Relaxed crystal structures

Li4MoO5 (I4), relaxed in r2SCAN:
{"group": "I4", "cell": {"a": 6.462, "c": 4.241}, "sites": [["Mo", "2a", 0, 0, 0.052], ["O", "2a", 0, 0, 0.4786], ["O", "8c", 0.2739, 0.0883, -0.0163], ["Li", "8c", 0.1872, 0.4008, 0.0053]]}

Li3NbO4 (C2), relaxed in PBE0:
{"group": "C2", "cell": {"a": 9.539, "b": 4.043, "c": 8.596, "beta": 117.93}, "sites": [["Nb", "4c", 0.1267, 0.053, 0.2065], ["O", "4c", 0.121, 0.5404, 0.1977], ["O", "4c", 0.1142, 0.0402, 0.9563], ["O", "4c", 0.3499, 0.0405, 0.3074], ["O", "4c", 0.1064, 0.0403, 0.4116], ["Li", "4c", 0.1428, 0.544, 0.9345], ["Li", "4c", 0.3761, 0.5433, 0.3398], ["Li", "4c", 0.0972, 0.5432, 0.4312]]}

Li2TiO3 (Pmmn), relaxed in r2SCAN:
{"group": "Pmmn", "origin": 1, "cell": {"a": 2.907, "b": 8.879, "c": 4.004}, "sites": [["Ti", "2a", 0, 0, 0.2815], ["O", "2a", 0, 0, 0.7399], ["O", "4e", 0, 0.3513, 0.7514], ["Li", "4e", 0, 0.3281, 0.2443]]}
